Relaxed structures from a DFT study of the gas-phase reaction Si(OCH3)3(CH2CH2CH3) + Si(O)(OSiH3)3 → Si(OCH2)(OCH3)2(CH2CH2CH3) + Si(OH)(OSiH3)3; second reactant: a molecular model of a non-bridging oxygen, surface modeled: silica

They can include metastable forms and fragments. Learned potentials proposed many of the starting structures.

A free molecule (6 C, 15 H, 3 O and 1 Si atoms, doublet), relaxed in ωB97X-D3(BJ):
25
pbc="F F F"
C 0.433 -3.111 -0.439
H 0.587 -4.117 -0.04
H -0.158 -2.937 -1.344
O 0.54 -2.103 0.467
Si 0.389 -0.494 0.075
C 0.304 0.412 1.684
H 1.113 0.002 2.314
H -0.637 0.135 2.192
C 0.43 1.94 1.579
H 0.49 2.371 2.593
H 1.382 2.189 1.082
C -0.724 2.595 0.819
H -0.777 2.236 -0.221
H -1.692 2.368 1.299
H -0.615 3.69 0.793
O 1.666 0.051 -0.774
C 1.969 -0.349 -2.101
H 1.126 -0.141 -2.78
H 2.849 0.218 -2.441
H 2.204 -1.426 -2.145
O -0.919 -0.343 -0.908
C -2.221 -0.722 -0.5
H -2.23 -1.731 -0.052
H -2.63 -0.007 0.235
H -2.878 -0.726 -1.384

The products' complex (6 C, 25 H, 7 O and 5 Si atoms, doublet), relaxed in ωB97X-D3(BJ):
43
pbc="F F F"
C -1.246 3.98 1.492
H -1.936 3.807 2.335
H -0.95 5.041 1.518
H -1.808 3.813 0.559
C -0.026 3.064 1.583
H 0.65 3.266 0.736
H 0.546 3.31 2.494
C -0.375 1.567 1.602
H -1.068 1.339 2.432
H 0.527 0.963 1.793
Si -1.097 0.91 0.039
O -2.585 1.461 -0.379
C -3.713 1.333 0.472
H -4.612 1.609 -0.098
H -3.832 0.298 0.836
H -3.629 2.006 1.342
O -1.266 -0.745 0.271
C -1.986 -1.55 -0.547
H -2.137 -2.568 -0.176
H -0.232 -2.157 -1.603
H -2.707 -1.085 -1.23
O -0.113 1.258 -1.205
C -0.397 1.042 -2.58
H -0.142 0.008 -2.864
H 0.224 1.73 -3.173
H -1.458 1.238 -2.803
O 0.723 -2.278 -1.725
Si 1.634 -2.188 -0.373
O 0.914 -2.942 0.863
Si 0.224 -2.665 2.322
H -1.234 -2.931 2.244
H 0.824 -3.606 3.301
H 0.459 -1.275 2.781
O 1.945 -0.658 0.078
Si 2.859 0.546 -0.572
H 4.296 0.239 -0.345
H 2.528 1.813 0.115
H 2.631 0.664 -2.033
O 3.04 -2.906 -0.749
Si 3.513 -3.951 -1.927
H 4.858 -4.458 -1.561
H 3.59 -3.253 -3.235
H 2.566 -5.089 -2.03

The reactants' complex (6 C, 25 H, 7 O and 5 Si atoms, doublet), relaxed in ωB97X-D3(BJ):
43
pbc="F F F"
C -0.572 3.968 1.294
H -1.341 4.082 2.076
H 0.379 3.733 1.798
H -0.456 4.941 0.79
C -0.952 2.864 0.308
H -1.878 3.143 -0.224
H -0.177 2.788 -0.474
C -1.137 1.494 0.978
H -1.971 1.524 1.701
H -0.239 1.229 1.561
Si -1.442 0.15 -0.25
O -2.623 0.536 -1.328
C -3.943 0.816 -0.896
H -4.573 0.983 -1.783
H -4.365 -0.022 -0.316
H -3.976 1.724 -0.269
O -1.852 -1.207 0.568
C -2.237 -2.407 -0.094
H -2.638 -3.101 0.66
H -1.37 -2.874 -0.588
H -3.018 -2.211 -0.848
O -0.107 -0.084 -1.197
C -0.12 -0.035 -2.623
H -0.783 -0.81 -3.035
H 0.905 -0.219 -2.973
H -0.459 0.952 -2.972
O 0.948 -2.347 -1.165
Si 1.904 -1.559 -0.058
O 2.742 -0.317 -0.673
Si 2.696 1.324 -0.619
H 2.035 1.869 -1.83
H 1.989 1.793 0.595
H 4.1 1.805 -0.585
O 1.1 -1.081 1.261
Si 0.394 -1.841 2.544
H 1.46 -2.196 3.518
H -0.549 -0.902 3.189
H -0.289 -3.087 2.121
O 2.954 -2.735 0.34
Si 4.515 -3.085 -0.044
H 4.806 -4.454 0.446
H 4.711 -3.028 -1.515
H 5.43 -2.117 0.611
